Relaxed structures: Sn3Bi on amorphous HfO2

The learned potential PET-MAD made the oxide and the electrode by melting and quenching. DFT then relaxed the atoms toward forces of 0.1 eV/Å.

A periodic stack of oxide and electrode (Bi11Hf42O84Sn31), relaxed in r2SCAN:
168
Lattice="10.5 0 0 0 10.5 0 0 0 27.6729" pbc="T T T"
O 8.975 3.17 0.128
Hf 4.044 5.841 0.079
Hf 5.524 0.249 0.332
O 1.359 2.268 0.822
O 7.118 9.321 0.816
Hf 7.053 7.175 0.942
O 0.303 7.863 1.116
O 0.756 4.763 1.522
O 5.689 5.798 1.473
O 9.136 0.88 1.553
O 3.542 4.373 1.562
O 3.271 6.954 1.62
O 1.97 9.989 1.691
O 4.721 9.573 1.766
Hf 10.471 9.774 1.897
O 6.134 1.232 2.099
O 8.68 6.56 2.174
Hf 2.078 3.314 2.436
Hf 0.141 6.354 2.509
Hf 3.192 8.76 2.721
O 6.659 7.78 2.873
Hf 6.933 9.771 2.902
Hf 4.433 5.531 3.027
O 8.984 9.005 3.12
Hf 9.215 2.006 3.332
O 3.081 1.808 3.407
O 1.344 7.687 3.548
O 0.158 0.394 3.623
O 0.466 3.102 3.642
Hf 5.076 1.826 3.691
O 5.402 3.871 3.737
O 2.689 4.761 3.997
O 4.29 7.324 4.04
O 8.128 3.49 4.126
O 7.947 0.707 4.16
Hf 8.219 7.216 4.2
O 5.374 10.377 4.232
O 9.785 5.743 4.294
O 2.597 9.703 4.554
Hf 1.579 1.106 4.985
O 6.67 6.172 5.106
O 7.385 8.96 5.056
O 9.858 8.123 5.45
Hf 9.3 10.107 5.356
O 10.002 1.877 5.483
Hf 6.569 4.047 5.522
Hf 9.802 4.014 5.501
Hf 1.423 8.269 5.483
O 5.888 2.031 5.616
Hf 4.84 7.095 5.921
O 2.553 2.543 5.979
Hf 2.698 4.514 5.981
Hf 6.278 10.373 6.059
O 2.8 6.913 6.205
O 0.76 10.148 6.189
O 4.721 4.995 6.276
O 0.831 4.743 6.519
O 8.212 4.258 6.622
O 5.178 8.878 6.725
O 8.122 0.019 6.95
Sn 0.694 6.523 9.066
Sn 8.584 9.92 9.065
Sn 1.176 9.471 9.265
Sn 5.878 3.651 9.388
Sn 8.488 4.935 9.577
Sn 6.989 7.445 9.601
Sn 3.571 5.424 9.72
Sn 5.95 0.615 9.881
Bi 1.043 3.382 9.85
Sn 4.287 8.566 9.852
Sn 3.083 1.204 10.767
Bi 10.116 1.077 11.649
Sn 0.191 7.89 11.81
Sn 5.879 3.533 12.331
Sn 0.712 4.925 12.4
Sn 7.798 8.255 12.446
Sn 7.179 0.804 12.716
Bi 3.887 5.717 12.732
Bi 8.169 5.228 12.774
Sn 4.915 8.563 12.983
Sn 2.191 9.495 13.024
Bi 3.887 1.629 13.692
Sn 0.134 2.225 14.337
Sn 2.335 4.073 14.851
Sn 9.857 7.165 15.198
Bi 8.025 3.15 15.398
Sn 8.112 9.649 15.36
Sn 0.64 9.973 15.533
Sn 5.488 8.124 15.951
Sn 2.468 7.711 16.403
Sn 6.599 1.779 17.667
Bi 4.512 10.284 17.799
Bi 4.483 3.929 17.92
Sn 0.644 5.862 17.857
Sn 6.465 6.241 18.013
Sn 8.787 7.849 18.079
Sn 1.278 0.073 18.385
Bi 8.664 3.866 18.363
Sn 8.835 0.183 18.527
Bi 1.498 3.035 18.456
Bi 1.877 7.815 19.619
Sn 4.949 7.939 19.697
O 5.79 1.699 20.597
O 8.604 0.16 20.863
Hf 4.521 3.146 20.908
O 6.069 9.114 21.165
O 0.318 5.294 21.287
O 3.188 4.687 21.472
Hf 1.409 3.708 21.605
O 7.811 6.684 21.565
O 5.055 6.897 21.589
Hf 6.763 0.404 21.677
Hf 10.327 0.194 21.87
O 3.122 2.114 21.894
O 0.091 2.176 22.035
O 1.789 10.154 22.23
O 5.634 4.163 22.312
Hf 9.465 6.129 22.42
O 10.112 8.591 22.533
Hf 6.603 7.792 22.671
Hf 4.221 5.708 22.922
O 7.542 1.743 23.057
O 8.929 4.244 23.088
O 5.238 0.565 23.246
Hf 1.571 8.331 23.244
Hf 3.286 0.616 23.325
O 2.486 6.552 23.415
O 7.371 9.613 23.484
Hf 7.074 3.595 23.567
O 1.286 3.719 23.668
O 9.923 0.481 23.787
O 3.32 9.151 23.986
Hf 10.075 2.587 24.141
O 0.128 6.43 24.115
O 8.213 7.203 24.074
O 5.255 7.18 24.159
O 3.712 4.515 24.544
Hf 9.201 9.039 24.525
Hf 6.751 0.739 24.871
O 0.779 8.908 24.947
O 5.765 2.62 24.974
Hf 1.696 5.3 24.968
O 2.82 1.415 25.11
O 7.313 4.851 25.118
O 8.295 2.427 25.297
O 10.171 4.255 25.488
Hf 9.029 6.064 25.649
Hf 4.297 8.328 25.648
O 8.325 10.326 25.813
Hf 3.986 3.022 25.906
O 5.444 10.012 25.985
O 0.315 1.883 26.165
O 2.855 6.83 26.213
O 9.39 7.948 26.287
O 2.347 4.088 26.628
O 0.503 6.018 26.742
Hf 7.191 3.728 26.779
O 2.695 9.346 26.764
Hf 0.942 8.055 26.878
Hf 1.986 0.727 27.11
O 6.913 1.552 27.147
O 5.206 4.179 27.072
O 5.346 7.327 27.133
Hf 9.069 1.144 27.17
Hf 0.393 3.832 27.4
O 7.929 5.675 27.361
O 3.903 1.465 27.479
O 0.149 10.156 27.475

A periodic stack of oxide and electrode (Bi11Hf42O84Sn31), relaxed in r2SCAN:
168
Lattice="10.5 0 0 0 10.5 0 0 0 27.3514" pbc="T T T"
O 0.774 0.99 0.001
O 6.762 8.91 0.116
Hf 5.453 3.239 0.228
Hf 7.666 0.211 0.38
O 9.365 8.11 0.369
O 4.664 1.329 0.51
O 7.234 2.143 0.718
Hf 2.545 7.533 0.948
O 1.102 5.796 0.966
O 3.881 9.151 1.035
O 3.864 3.544 1.499
O 9.326 0.021 1.58
O 2.35 1.062 1.764
O 9.575 3.328 1.756
O 6.989 6.921 1.822
Hf 5.577 8.43 1.815
Hf 0.323 1.498 1.925
O 6.158 4.222 1.936
O 4.183 6.713 1.915
O 1.375 8.497 2.17
O 6.652 10.146 2.194
Hf 9.944 8.566 2.383
Hf 4.1 1.662 2.501
Hf 7.655 3.048 2.648
Hf 0.214 4.921 2.606
O 9.431 6.548 2.669
Hf 4.245 4.95 2.904
O 0.985 3.018 3.231
O 2.26 5.323 3.405
O 6.093 1.815 3.464
O 0.486 0.266 3.606
O 8.647 1.612 3.841
Hf 7.531 6.618 3.776
O 3.705 0.199 3.85
O 8.209 4.578 3.912
O 5.893 8.201 3.912
O 8.445 8.702 3.875
Hf 7.234 0.093 4.126
O 3.71 3.02 4.062
O 5.59 5.43 4.359
O 0.46 8.136 4.401
Hf 2.002 9.796 4.739
O 0.276 5.179 4.769
O 3.059 7.993 4.796
Hf 1.845 3.538 4.964
Hf 10.13 1.141 5.285
Hf 1.667 6.587 5.333
O 2.015 1.587 5.493
Hf 4.194 1.335 5.634
O 8.543 6.685 5.569
Hf 4.817 8.598 5.618
O 5.838 10.494 5.561
Hf 9.563 8.515 5.848
O 8.601 10.393 5.752
O 10.225 3.023 5.9
Hf 8.944 4.661 5.928
O 2.863 5.069 5.983
O 0.538 10.016 6.157
Hf 5.209 4.926 6.332
O 3.434 10.027 6.316
O 7.105 4.426 6.531
O 4.655 2.962 6.606
O 5.155 6.986 6.591
O 0.559 7.3 6.827
Sn 7.714 8.468 8.585
Sn 9.854 4.638 8.828
Sn 0.307 7.653 9.109
Sn 1.061 0.146 9.479
Bi 3.293 2.305 9.459
Sn 4.755 5.822 9.463
Bi 3.517 8.72 9.626
Sn 1.978 5.048 9.928
Sn 6.03 10.325 10.113
Sn 6.287 2.857 10.302
Sn 9.439 2.202 10.399
Bi 7.835 6.022 10.402
Sn 8.981 9.542 11.043
Bi 1.767 2.385 12.079
Bi 1.721 8.709 12.312
Sn 4.603 6.226 12.357
Bi 6.055 8.992 12.888
Sn 1.841 5.455 12.993
Sn 8.601 3.103 13.106
Sn 9.409 5.998 13.118
Bi 5.448 2.973 13.287
Sn 3.501 0.297 13.487
Sn 9.148 8.887 13.943
Sn 6.677 5.662 14.228
Sn 9.409 1.134 15.042
Bi 5.94 0.648 15.743
Sn 1.87 1.153 15.712
Sn 1.893 8.4 15.725
Sn 2.245 4.131 15.825
Bi 4.617 6.856 16.148
Sn 0.313 6.402 17.202
Sn 8.697 8.405 17.176
Sn 8.062 1.554 17.674
Sn 4.675 4.342 17.849
Bi 8.145 4.697 17.756
Sn 3.959 1.345 17.871
Sn 5.845 8.982 17.883
Sn 0.18 10.49 17.994
Sn 0.486 3.304 18.092
Bi 2.659 8.644 18.639
Sn 2.249 5.406 19.261
Sn 6.039 6.481 19.963
O 9.162 2.497 20.479
O 6.991 10.161 20.692
O 1.879 2.38 20.777
Hf 8.723 4.572 20.846
O 5.581 2.41 20.947
Hf 3.67 1.678 21.041
Hf 7.504 1.521 21.224
O 7.742 6.333 21.392
O 4.949 7.791 21.415
O 0.501 0.101 21.539
O 5.095 5.21 21.455
O 2.244 5.776 21.502
O 3.868 10.389 21.689
Hf 0.229 2.068 21.809
O 10.449 4.36 21.763
O 7.506 3.619 22.03
Hf 5.66 9.621 21.99
O 10.047 7.403 22.128
Hf 3.841 6.512 22.467
Hf 5.573 3.673 22.666
O 8.897 1.306 22.789
Hf 0.68 5.889 22.842
Hf 0.432 9.146 22.767
O 6.376 0.869 22.942
O 3.831 2.533 22.915
O 2.065 7.826 23.091
Hf 8.138 7.228 23.271
O 6.512 8.625 23.562
O 1.062 2.336 23.664
O 4.142 4.838 23.741
O 9.252 5.576 23.84
O 9.178 9.01 23.78
O 6.661 5.715 24.11
Hf 7.679 1.294 24.444
O 1.682 5.057 24.358
O 4.308 7.356 24.367
O 6.608 3.043 24.504
Hf 2.77 3.257 24.553
O 0.932 9.877 24.642
Hf 8.097 4.453 25.082
Hf 2.503 8.195 25.121
O 9.089 2.707 25.166
O 0.504 7.238 25.192
Hf 5.033 5.637 25.429
Hf 0.363 1.641 25.513
O 8.038 7.724 25.492
Hf 5.827 8.846 25.509
O 2.612 1.519 25.629
O 3.951 9.57 25.683
O 6.595 0.229 25.793
Hf 9.859 8.83 25.779
O 9.113 0.279 26.003
O 4.19 3.878 26.09
O 1.031 3.492 26.157
Hf 0.8 5.447 26.307
O 2.772 6.564 26.415
O 6.68 4.823 26.623
O 9.216 5.425 26.596
O 5.637 7.11 26.642
O 1.717 8.952 26.916
Hf 2.844 0.278 27.207
Hf 7.732 6.788 27.276

A periodic stack of oxide and electrode (Bi11Hf42O84Sn31), relaxed in r2SCAN:
168
Lattice="10.5 0 0 0 10.5 0 0 0 27.4781" pbc="T T T"
O 0.844 0.582 0.194
Hf 2.619 10.065 0.226
Hf 0.782 4.512 0.332
O 5.856 0.826 0.377
Hf 6.253 9.373 0.858
O 9.53 5.829 0.966
O 6.868 5.192 1.171
O 7.847 2.34 1.253
O 10.102 3.29 1.311
O 1.708 6.161 1.327
Hf 9.802 1.16 1.416
O 4.308 6.109 1.435
O 7.426 7.718 1.409
Hf 0.241 7.851 1.502
O 4.681 2.824 1.745
O 2.388 3.72 1.657
O 3.529 0.419 1.79
O 2.086 8.86 1.879
O 9.746 9.57 2.034
Hf 8.46 4.241 2.172
Hf 6.164 1.638 2.351
O 5.16 8.512 2.394
Hf 6.067 6.613 2.476
O 7.099 10.324 2.483
O 0.984 1.423 2.607
Hf 2.961 2.038 2.99
Hf 2.985 5.349 2.96
O 0.018 7.259 3.275
Hf 3.557 9.403 3.349
O 9.196 1.211 3.536
O 6.951 3.128 3.488
O 7.34 5.606 3.704
O 4.852 0.953 3.81
Hf 8.506 9.68 3.818
O 9.474 3.905 3.879
O 4.731 5.992 3.971
O 2.811 7.574 4.008
O 3.884 3.624 4.091
O 2.426 0.262 4.298
O 1.61 5.361 4.413
O 7.805 8.028 4.486
Hf 0.528 0.961 4.551
O 1.681 2.713 4.732
O 10.434 9.479 4.921
Hf 0.922 7.535 5.014
Hf 8.11 2.389 5.086
Hf 5.861 4.457 5.102
O 7.42 0.401 5.202
O 4.645 9.088 5.242
Hf 0.231 4.222 5.409
Hf 8.062 6.412 5.569
Hf 4.197 7.149 5.701
Hf 5.356 0.571 5.771
O 9.959 2.216 5.889
O 6.108 2.53 5.852
O 7.86 4.345 5.876
O 10.112 6.191 5.854
O 6.138 6.418 6.027
Hf 3.119 3.272 6.123
O 4.243 4.888 6.326
O 2.358 7.431 6.497
O 3.792 1.501 6.566
O 1.483 3.996 7.052
Sn 8.321 6.762 8.689
Sn 2.226 7.748 8.739
Sn 5.816 10.047 8.693
Sn 5.126 7.09 9.014
Sn 1.776 4.892 9.05
Sn 10.128 8.965 9.272
Sn 6.496 4.39 9.564
Bi 3.058 0.302 9.8
Sn 10.345 1.341 9.9
Sn 3.846 3.206 9.955
Sn 7.307 1.554 10.076
Bi 9.751 4.697 10.46
Sn 7.219 8.567 10.854
Sn 3.541 6.733 11.724
Bi 0.419 7.332 11.755
Sn 6.637 5.908 12.226
Sn 4.226 9.606 12.265
Bi 8.811 0.176 12.53
Sn 4.311 3.844 12.793
Bi 1.181 2.211 12.909
Sn 5.907 1.333 12.954
Sn 2.235 10.132 14.288
Bi 8.797 5.993 14.602
Sn 1.759 6.864 14.896
Bi 4.828 7.619 14.978
Sn 9.732 3.075 15.051
Sn 2.513 3.882 15.235
Sn 6.049 4.79 15.346
Sn 7.681 8.827 15.69
Sn 10.288 0.048 15.845
Bi 6.842 1.544 15.753
Sn 3.797 1.281 16.034
Bi 0.766 7.826 17.688
Sn 0.189 3.895 17.781
Sn 2.685 5.31 17.891
Sn 8.19 5.27 17.887
Sn 5.716 7.427 17.893
Sn 5.429 4.285 18.279
Bi 0.436 1.012 18.545
Sn 8.405 8.184 18.599
Sn 3.406 8.778 18.758
Bi 3.41 1.289 18.931
O 3.803 7.986 20.941
O 3.944 4.401 20.99
O 0.907 6.629 20.955
O 1.21 2.977 21.35
O 6.379 6.264 21.338
O 0.811 10.076 21.269
O 9.237 4.618 21.364
O 6.313 2.696 21.58
Hf 0.671 4.814 21.776
Hf 4.237 6.152 21.867
Hf 0.453 8.246 21.938
O 8.96 8.31 21.906
Hf 7.392 4.542 21.959
Hf 0.462 1.297 22.111
O 6.196 9.888 22.117
Hf 4.391 2.953 22.286
Hf 7.112 7.983 22.322
O 3.542 0.945 22.366
O 9.035 1.228 22.433
Hf 4.105 9.445 22.367
Hf 7.111 1.308 22.991
O 2.545 5.636 22.972
O 5.324 4.703 23.211
O 4.988 7.601 23.2
O 2.203 8.847 23.167
O 7.852 5.885 23.536
O 7.649 3.29 23.681
O 0.289 4.577 23.772
O 0.109 7.429 23.84
O 1.295 1.392 23.92
O 5.33 1.907 23.939
O 3.183 3.203 24.081
O 7.161 8.46 24.247
O 4.486 9.832 24.417
Hf 3.461 1.15 24.539
Hf 2.147 4.782 24.768
Hf 9.568 5.907 24.759
O 7.483 0.635 24.945
Hf 6.528 4.501 24.865
Hf 1.435 8.483 24.999
Hf 5.197 8.077 25.187
O 10.26 9.865 25.168
O 3.172 7.203 25.351
Hf 8.378 9.359 25.609
O 2.235 10.277 25.635
Hf 0.521 1.317 25.805
O 5.915 6.18 25.901
O 8.267 4.9 26.003
O 0.751 5.758 26.063
O 9.096 7.457 26.137
O 1.233 3.222 26.239
O 5.94 3.248 26.402
O 3.499 1.608 26.609
O 9.331 1.926 26.589
O 6.696 8.427 26.605
Hf 7.362 1.661 26.721
O 3.232 4.912 26.658
O 1.488 8.242 27.108
Hf 7.636 6.485 27.212
O 4.254 8.692 27.263
Hf 4.147 3.251 27.394
Hf 3.113 6.881 27.416
O 8.165 10.313 27.421

A periodic stack of oxide and electrode (Bi11Hf42O84Sn31), relaxed in r2SCAN:
168
Lattice="10.5 0 0 0 10.5 0 0 0 27.492" pbc="T T T"
O 4.596 0.429 0.181
O 8.806 8.646 0.165
Hf 3.166 2.025 0.302
Hf 3.395 7.181 0.461
O 1.194 1.471 0.688
Hf 7.281 7.34 0.708
O 0.266 4.54 0.942
O 8.583 3.059 0.961
O 7.089 0.018 1.149
O 4.211 5.505 1.278
O 9.124 6.426 1.27
O 1.688 6.608 1.424
O 5.322 7.843 1.362
O 3.084 8.978 1.379
O 5.47 2.933 1.451
O 6.836 5.411 1.703
O 0.531 9.566 1.704
Hf 5.018 9.893 1.812
O 2.829 3.364 1.873
Hf 7.189 1.943 2.006
Hf 9.049 9.664 2.053
O 3.344 0.884 2.279
Hf 8.9 4.653 2.26
O 7.621 8.3 2.546
Hf 1.693 4.902 2.567
Hf 5.256 5.604 3.021
Hf 2.068 9.935 3.004
O 8.61 0.78 3.128
O 5.751 1.02 3.241
O 0.002 3.69 3.246
Hf 4.053 2.516 3.397
O 7.705 3.327 3.395
O 4.336 9.437 3.717
O 3.361 6.09 3.802
O 8.556 5.805 3.999
O 1.047 0.785 4.071
O 5.364 3.973 4.141
O 9.569 8.989 4.057
O 0.811 5.884 4.217
O 2.447 3.663 4.338
O 5.808 7.017 4.376
Hf 7.748 7.7 4.442
O 2.007 8.612 4.604
Hf 0.627 2.588 4.759
Hf 3.947 7.831 4.988
O 3.919 1.523 5.099
O 7.123 9.488 5.13
Hf 5.351 0.191 5.194
Hf 8.704 0.339 5.166
O 9.243 2.281 5.371
Hf 7.186 3.316 5.353
Hf 2.196 5.343 5.647
Hf 9.721 5.521 5.721
Hf 0.251 8.45 5.698
O 6.929 1.387 5.801
O 8.982 7.398 6.031
O 0.663 4.078 6.22
O 4.489 9.243 6.313
O 8.156 4.566 6.445
O 3.539 6.582 6.475
O 10.03 10.078 6.46
O 0.828 6.673 6.587
Sn 4.985 3.751 7.613
Sn 2.66 2.044 8.109
Sn 3.608 9.473 8.359
Sn 3.854 6.391 8.859
Sn 5.6 1.235 9.021
Bi 6.448 8.322 9.105
Sn 6.706 5.283 9.523
Sn 0.843 3.182 10.161
Sn 8.794 1.616 10.328
Sn 9.709 9.266 10.512
Sn 9.359 6.225 11.028
Sn 2.769 1.291 11.277
Sn 2.007 5.658 11.314
Bi 2.117 8.864 11.524
Sn 5.449 9.126 11.763
Sn 5.598 1.615 11.925
Bi 4.989 4.783 11.917
Sn 8.06 3.807 12.187
Sn 8.27 8.468 12.902
Sn 9.835 0.791 13.076
Bi 1.485 3.338 13.251
Sn 5.148 7.113 13.856
Sn 2.322 9.148 14.575
Sn 9.612 4.38 14.893
Sn 4.766 0.278 14.984
Sn 7.641 0.723 15.098
Bi 6.621 3.807 15.167
Bi 9.843 7.394 15.233
Bi 2.699 6.213 15.388
Sn 3.521 2.953 15.532
Sn 1.16 0.968 15.995
Sn 6.961 6.895 16.011
Sn 9.297 10.034 17.291
Sn 9.943 3.333 17.556
Sn 4.956 0.265 17.931
Bi 3.35 6.847 18.313
Sn 7.543 1.567 18.407
Bi 4.08 3.613 18.434
Sn 7.292 4.55 18.484
Bi 6.12 8.015 18.583
Bi 2.116 10.282 18.578
Sn 1.423 2.672 19.406
O 8.614 1.479 20.393
O 0.091 8.852 20.697
O 7.748 4.42 20.751
Hf 10.216 0.221 20.938
O 1.336 6.026 21.474
O 3.437 8.17 21.526
O 5.801 2.455 21.707
O 2.966 4.195 21.657
O 5.425 5.983 21.666
O 6.119 9.655 21.728
Hf 7.758 2.693 21.777
O 8.297 7.597 21.81
Hf 3.497 6.232 21.854
O 3.222 0.786 22.048
Hf 10.38 7.334 21.962
Hf 7.314 5.811 22.196
Hf 0.934 4.146 22.326
O 8.849 10.274 22.331
Hf 3.995 2.651 22.402
Hf 4.293 9.64 22.441
O 9.571 5.483 22.632
O 0.637 0.661 22.677
O 9.746 2.893 22.769
Hf 7.401 8.996 23.039
O 7.431 4.235 23.519
O 7.535 1.687 23.633
O 2.199 2.776 23.673
O 0.531 7.904 23.68
Hf 9.47 1.002 23.933
O 3.307 6.38 23.858
O 6.982 7.018 23.901
O 4.592 3.788 23.982
Hf 2.128 0.805 24.083
O 2.91 9.401 24.096
O 4.377 1.145 24.245
O 0.95 4.778 24.209
O 5.474 9.038 24.15
Hf 9.318 4.465 24.477
Hf 6.099 2.588 24.757
O 8.401 9.849 24.751
Hf 2.062 7.666 24.878
O 0.426 0.368 25.214
Hf 2.888 4.374 25.264
Hf 5.613 7.158 25.349
O 9.602 2.683 25.44
Hf 4.599 10.202 25.739
O 6.335 0.861 25.893
O 9.596 5.601 26.041
O 4.478 5.608 26.112
O 2.649 0.477 26.226
O 6.934 3.586 26.185
O 3.841 8.193 26.162
O 2.033 6.075 26.321
O 4.285 3.136 26.495
O 1.769 3.236 26.533
O 0.978 8.285 26.597
O 6.37 8.697 26.574
Hf 7.783 10.175 26.604
O 6.771 6.168 26.69
Hf 0.834 10.237 27.131
Hf 10.369 2.765 27.328
O 9.466 0.637 27.433
Hf 5.667 4.466 27.408
Hf 0.167 6.492 27.428

A periodic stack of oxide and electrode (Bi11Hf42O84Sn31), relaxed in r2SCAN:
168
Lattice="10.5 0 0 0 10.5 0 0 0 27.6669" pbc="T T T"
Hf 6.209 3.734 0.09
Hf 1.36 1.141 0.233
O 8.076 4.984 0.595
Hf 0.145 8.311 0.58
Hf 8.041 0.876 0.687
O 9.903 1.828 0.797
O 6.131 1.837 1.107
O 1.517 9.801 1.129
O 9.297 9.654 1.296
O 0.181 4.423 1.351
O 1.726 7.37 1.54
O 4.239 9.278 1.728
O 2.639 5.046 1.846
O 7.118 7.054 1.759
O 6.954 9.91 1.822
O 5.903 4.427 2.022
O 1.586 1.998 2.13
O 9.81 7.126 2.067
O 8.132 2.987 2.378
Hf 10.155 2.915 2.676
Hf 7.716 5.194 2.687
Hf 1.013 5.801 2.712
Hf 8.305 8.446 2.718
Hf 2.517 8.834 2.744
O 4.31 1.137 3.012
Hf 5.889 2.648 3.039
Hf 5.539 10.042 3.223
O 9.635 4.81 3.612
Hf 2.612 1.945 3.808
O 1.76 10.389 3.815
O 1.394 3.712 4.04
O 6.712 1.134 4.136
O 1.608 7.385 4.097
O 9.654 1.637 4.168
O 8.002 6.591 4.222
O 4.149 8.833 4.174
O 4.3 3.189 4.298
O 6.82 8.849 4.308
O 9.486 9.173 4.258
O 6.992 3.874 4.533
Hf 0.178 0.145 5.077
O 5.241 5.893 5.388
Hf 7.97 2.132 5.477
O 1.546 1.675 5.631
Hf 9.059 5.494 5.556
Hf 4.938 7.762 5.697
Hf 5.029 4.04 5.95
O 0.592 5.568 5.866
Hf 8.129 8.86 5.91
O 9.413 3.494 6.106
Hf 1.223 3.633 6.109
Hf 1.249 7.503 6.08
O 8.683 0.296 6.237
O 9.418 7.372 6.381
O 3.102 3.945 6.545
O 3.159 7.666 6.512
O 0.772 9.409 6.57
O 6.378 2.571 6.733
O 6.423 8.419 6.862
Sn 6.162 1.962 8.849
Bi 8.142 5.524 8.824
Sn 1.183 9.76 8.802
Sn 4.875 5.339 8.898
Sn 2.208 6.758 9.089
Sn 4.118 10.283 9.104
Bi 0.393 4.098 9.299
Sn 6.087 8.096 9.695
Sn 8.105 10.377 9.844
Sn 9.746 7.737 10.249
Sn 0.159 1.498 10.691
Sn 7.136 3.707 11.027
Sn 3.151 1.496 11.265
Sn 3.056 8.543 11.409
Sn 4.163 4.323 11.519
Sn 1.399 5.662 11.78
Sn 5.364 7.061 12.544
Bi 7.042 0.81 12.632
Sn 8.108 8.309 12.908
Sn 0.613 9.047 13.064
Bi 7.898 5.12 13.623
Sn 9.958 1.33 13.785
Bi 2.752 0.882 14.147
Bi 0.328 4.407 14.604
Sn 3.581 3.928 14.916
Sn 6.337 2.864 15.043
Sn 1.396 7.258 15.127
Bi 5.409 10.256 15.207
Sn 4.311 6.938 15.291
Sn 8.56 8.87 16.093
Sn 7.179 6.177 16.573
Sn 9.983 0.954 16.814
Bi 9.848 4.558 17.635
Sn 7.592 2.49 17.695
Bi 2.601 2.748 17.675
Sn 0.251 7.571 17.786
Sn 4.262 8.086 18.051
Bi 5.29 0.725 18.236
Bi 1.995 10.057 18.222
Sn 2.673 5.663 18.309
Sn 5.735 4.658 18.63
Sn 7.064 8.559 18.588
O 6.996 5.075 20.325
O 2.673 1.835 21.036
O 0.554 6.099 21.107
Hf 7.104 6.901 21.284
O 9.421 3.708 21.445
O 5.16 7.049 21.437
Hf 2.006 0.032 21.486
O 7.601 1.397 21.556
O 8.834 7.987 21.56
O 2.295 8.464 21.635
O 0.011 9.952 21.561
Hf 7.505 3.488 21.686
O 4.101 10.213 21.719
O 5.376 2.815 21.762
Hf 0.339 7.868 21.879
O 6.608 9.385 21.857
Hf 0.568 4.446 22.168
Hf 5.769 0.778 22.32
O 2.739 4.739 22.312
Hf 8.52 10.018 22.415
Hf 3.453 2.853 22.505
Hf 4.24 8.357 22.479
O 7.422 5.642 22.786
O 1.242 2.651 22.964
O 1.839 0.023 23.577
O 7.606 3.33 23.694
O 9.391 0.945 23.764
O 4.375 1.478 23.765
O 0.43 7.938 23.885
O 6.938 0.485 23.958
O 0.654 5.353 23.966
O 3.065 7.503 24.078
O 8.491 8.917 24.077
O 4.87 5.648 24.221
O 5.235 8.761 24.231
Hf 2.778 5.379 24.265
Hf 0.574 1.538 24.447
Hf 6.802 5.079 24.614
O 3.093 3.442 24.7
Hf 1.826 9.032 25.014
Hf 7.944 1.921 25.133
O 6.883 7.128 25.245
Hf 6.985 9.315 25.24
Hf 10.115 6.653 25.397
O 9.816 2.736 25.491
O 6.077 3.17 25.596
Hf 4.727 7.22 25.634
Hf 4.34 2.124 25.735
O 8.58 5.247 25.748
O 0.969 0.226 26.039
O 5.554 0.478 26.157
O 3.149 5.947 26.249
O 3.434 8.822 26.304
O 0.895 7.956 26.379
O 8.09 0.179 26.484
O 0.525 5.424 26.681
O 5.853 5.553 26.787
O 9.041 7.679 26.923
O 5.933 8.411 27.049
O 7.918 2.686 27.125
O 1.355 3.007 27.076
O 3.291 1.017 27.224
Hf 9.742 3.893 27.2
O 4.166 3.507 27.386
Hf 7.356 6.762 27.412
Hf 4.522 9.922 27.498
Hf 2.454 4.617 27.625
